Relaxed structures: Pm-3m TiIr3(100) on Pnma Sb2S3(100)

3 cells of TiIr3(100) on 1 of Sb2S3(100), with [010] along [010]; the film is strained by −0.1% and −2.6% in the plane and +1.2% along its normal. The learned potential PET-MAD placed the film on the substrate, for up to three pairs of terminations. DFT then relaxed up to 6 Å on each side of the interface, with the rest of the substrate held and the rest of the film rigid, and the same atoms of each slab alone.

The interface (27 Ir, 24 S, 16 Sb and 9 Ti atoms), relaxed in r2SCAN+rVV10:
76
Lattice="3.8389 0 0 0 11.2201 0 0 0 48" pbc="T T F"
S 0.951 2.081 7.234
Sb 2.872 0.428 7.924
S 2.871 4.945 7.975
S 0.956 9.772 9.051
Sb 0.952 3.829 9.162
Sb 2.875 7.598 9.912
S 2.874 1.307 10.194
S 0.954 6.249 10.946
Sb 0.949 10.801 11.287
S 2.873 9.023 11.962
S 0.96 3.47 12.964
Sb 2.879 5.224 13.617
S 2.879 0.681 13.889
S 0.96 6.979 14.737
Sb 0.96 1.948 14.982
Sb 2.879 9.272 15.638
S 2.879 4.241 15.883
S 0.96 10.539 16.731
Sb 0.96 5.997 17.003
S 2.879 7.751 17.655
S 0.96 2.14 18.686
Sb 2.879 0.387 19.338
S 2.879 4.929 19.61
S 0.96 9.851 20.459
Sb 0.96 3.662 20.704
Sb 2.879 7.558 21.359
S 2.879 1.369 21.604
S 0.96 6.291 22.453
Sb 0.96 10.834 22.724
S 2.879 9.08 23.377
S 0.963 3.861 24.491
S 2.943 0.756 25.168
Sb 2.834 5.597 25.45
Sb 1.026 2.055 26.168
S 0.953 6.912 26.949
S 2.864 4.033 27.393
Sb 2.146 10.904 28.776
Sb 0.969 5.354 28.917
S 3.592 1.686 29.252
S 2.872 8.043 29.64
Ir 0.916 0.525 30.95
Ir 2.818 6.079 30.866
Ir 0.9 7.994 31.107
Ir 2.796 9.882 31.105
Ir 2.805 2.462 31.192
Ir 0.902 4.237 31.238
Ir 2.785 0.532 32.983
Ir 2.812 4.304 33.04
Ti 0.902 6.147 33.024
Ir 2.822 7.97 32.996
Ti 0.895 9.86 32.981
Ti 0.864 2.393 33.072
Ir 0.888 0.526 34.965
Ir 2.81 2.397 34.984
Ir 0.891 4.281 34.995
Ir 2.814 6.152 34.99
Ir 0.891 8.012 34.974
Ir 2.805 9.871 34.95
Ir 2.81 0.53 36.934
Ti 0.89 2.401 36.877
Ir 2.81 4.27 36.934
Ti 0.89 6.142 36.877
Ir 2.81 8.01 36.934
Ti 0.89 9.882 36.877
Ir 0.894 0.529 38.867
Ir 2.813 2.401 38.878
Ir 0.894 4.269 38.867
Ir 2.813 6.141 38.878
Ir 0.894 8.009 38.867
Ir 2.813 9.881 38.878
Ti 0.896 2.4 40.693
Ti 0.896 6.14 40.693
Ti 0.896 9.88 40.693
Ir 2.815 0.528 40.799
Ir 2.815 4.268 40.799
Ir 2.815 8.008 40.799

The strained slab of Pm-3m TiIr3(100) alone (27 Ir and 9 Ti atoms), relaxed in r2SCAN+rVV10:
36
Lattice="3.8389 0 0 0 11.2201 0 0 0 23.04" pbc="T T F"
Ir 0.901 0.528 6.71
Ir 2.819 2.403 6.695
Ir 0.901 4.268 6.71
Ir 2.819 6.143 6.695
Ir 0.901 8.008 6.71
Ir 2.819 9.883 6.695
Ti 0.9 2.4 8.55
Ti 0.9 6.14 8.55
Ti 0.9 9.88 8.55
Ir 2.821 0.531 8.565
Ir 2.821 4.271 8.565
Ir 2.821 8.011 8.565
Ir 0.9 0.531 10.519
Ir 2.82 2.401 10.516
Ir 0.9 4.271 10.519
Ir 2.82 6.141 10.516
Ir 0.9 8.011 10.519
Ir 2.82 9.881 10.516
Ti 0.899 2.402 12.411
Ti 0.899 6.142 12.411
Ti 0.899 9.882 12.411
Ir 2.82 0.53 12.468
Ir 2.82 4.27 12.468
Ir 2.82 8.01 12.468
Ir 0.904 0.529 14.402
Ir 2.822 2.401 14.412
Ir 0.904 4.269 14.402
Ir 2.822 6.141 14.412
Ir 0.904 8.009 14.402
Ir 2.822 9.881 14.412
Ti 0.905 2.4 16.227
Ti 0.905 6.14 16.227
Ti 0.905 9.88 16.227
Ir 2.825 0.528 16.334
Ir 2.825 4.269 16.334
Ir 2.825 8.009 16.334

The interface (27 Ir, 24 S, 16 Sb and 9 Ti atoms), relaxed in r2SCAN+rVV10:
76
Lattice="3.8389 0 0 0 11.2201 0 0 0 48" pbc="T T F"
S 0.951 2.081 7.186
Sb 2.872 0.428 7.876
S 2.871 4.945 7.927
S 0.956 9.772 9.003
Sb 0.952 3.829 9.114
Sb 2.875 7.598 9.864
S 2.874 1.307 10.146
S 0.954 6.249 10.898
Sb 0.949 10.801 11.239
S 2.873 9.023 11.914
S 0.96 3.47 12.917
Sb 2.879 5.224 13.569
S 2.879 0.681 13.841
S 0.96 6.979 14.689
Sb 0.96 1.948 14.934
Sb 2.879 9.272 15.59
S 2.879 4.241 15.835
S 0.96 10.539 16.683
Sb 0.96 5.997 16.955
S 2.879 7.751 17.607
S 0.96 2.14 18.638
Sb 2.879 0.387 19.291
S 2.879 4.929 19.562
S 0.96 9.851 20.411
Sb 0.96 3.662 20.656
Sb 2.879 7.558 21.311
S 2.879 1.369 21.556
S 0.96 6.291 22.405
Sb 0.96 10.834 22.677
S 2.879 9.08 23.329
S 0.935 3.497 24.286
Sb 2.839 5.698 25.206
S 2.852 0.51 25.575
S 0.929 7.062 26.214
Sb 0.932 2.272 26.279
S 2.849 4.068 27.337
Sb 2.848 10.093 27.459
S 0.926 0.185 28.879
Sb 0.927 5.23 28.916
S 2.843 8.024 29.69
Ir 0.924 0.539 31.072
Ti 2.843 2.441 31.244
Ir 0.924 4.256 31.21
Ir 0.924 8.005 31.203
Ti 2.843 6.106 31.311
Ti 2.843 9.921 31.286
Ir 2.843 0.535 33.099
Ir 0.924 2.369 33.082
Ir 2.843 4.249 33.114
Ir 0.924 6.147 33.105
Ir 2.843 8.019 33.097
Ir 0.924 9.896 33.07
Ir 0.924 0.521 35.062
Ti 2.843 2.393 35.094
Ir 0.924 4.266 35.069
Ti 2.843 6.138 35.097
Ir 0.924 8.02 35.069
Ti 2.843 9.887 35.097
Ir 2.843 0.53 37.003
Ir 0.923 2.4 37.011
Ir 2.843 4.27 37.003
Ir 0.923 6.14 37.011
Ir 2.843 8.01 37.003
Ir 0.923 9.88 37.011
Ti 2.844 2.401 38.937
Ti 2.844 6.141 38.937
Ti 2.844 9.881 38.937
Ir 0.923 0.529 38.97
Ir 0.923 4.269 38.97
Ir 0.923 8.009 38.97
Ir 2.844 0.532 40.797
Ir 0.927 2.399 40.815
Ir 2.844 4.272 40.797
Ir 0.927 6.139 40.815
Ir 2.844 8.012 40.797
Ir 0.927 9.879 40.815

The strained slab of Pm-3m TiIr3(100) alone (27 Ir and 9 Ti atoms), relaxed in r2SCAN+rVV10:
36
Lattice="3.8389 0 0 0 11.2201 0 0 0 23.04" pbc="T T F"
Ir 0.922 0.533 6.725
Ir 0.922 4.274 6.725
Ir 0.922 8.014 6.725
Ti 2.841 2.405 6.825
Ti 2.841 6.145 6.825
Ti 2.841 9.885 6.825
Ir 2.841 0.534 8.63
Ir 0.922 2.404 8.636
Ir 2.841 4.274 8.63
Ir 0.922 6.144 8.636
Ir 2.841 8.014 8.63
Ir 0.922 9.884 8.636
Ir 0.922 0.535 10.584
Ti 2.841 2.405 10.616
Ir 0.922 4.275 10.584
Ti 2.841 6.145 10.616
Ir 0.922 8.015 10.584
Ti 2.841 9.885 10.616
Ir 2.841 0.535 12.522
Ir 0.921 2.405 12.53
Ir 2.841 4.275 12.522
Ir 0.921 6.145 12.53
Ir 2.841 8.015 12.522
Ir 0.921 9.885 12.53
Ir 0.921 0.534 14.488
Ti 2.841 2.406 14.456
Ir 0.921 4.274 14.488
Ti 2.841 6.146 14.456
Ir 0.921 8.014 14.488
Ti 2.841 9.886 14.456
Ir 2.842 0.537 16.316
Ir 0.925 2.404 16.334
Ir 2.842 4.277 16.316
Ir 0.925 6.144 16.334
Ir 2.842 8.017 16.316
Ir 0.925 9.884 16.334
